Relaxed crystal structures

Li2CuF5 (C2/c), relaxed in r2SCAN:
{"group": "C2/c", "cell": {"a": 9.825, "b": 5.139, "c": 7.075, "beta": 109.24}, "sites": [["Cu", "4a", 0, 0, 0], ["F", "4e", 0, 0.8564, 0.25], ["F", "8f", 0.1854, 0.1481, 0.1246], ["F", "8f", 0.1014, 0.719, 0.9528], ["Li", "8f", 0.2433, 0.5054, 0.1023]]}

CuF3 (P6322), relaxed in r2SCAN:
{"group": "P6_322", "cell": {"a": 4.673, "c": 4.418}, "sites": [["Cu", "2c", "1/3", "2/3", 0.25], ["F", "6g", 0.3449, 0, 0]]}

LiCuF4 (P21212), relaxed in r2SCAN:
{"group": "P2_12_12", "cell": {"a": 4.792, "b": 4.513, "c": 5.608}, "sites": [["Cu", "2a", 0, 0, 0.8875], ["Li", "2b", 0, 0.5, 0.4463], ["F", "4c", 0.1838, 0.244, 0.12], ["F", "4c", 0.1744, 0.2162, 0.6491]]}

LiCu2F6 (C2), relaxed in r2SCAN:
{"group": "C2", "cell": {"a": 4.925, "b": 8.391, "c": 4.402, "beta": 87.33}, "sites": [["Cu", "2a", 0, 0, 0], ["Cu", "2b", 0, 0.3327, 0.5], ["Li", "2b", 0, 0.6625, 0.5], ["F", "4c", 0.3405, 0.9904, 0.261], ["F", "4c", 0.8463, 0.1641, 0.2565], ["F", "4c", 0.8334, 0.8322, 0.2539]]}
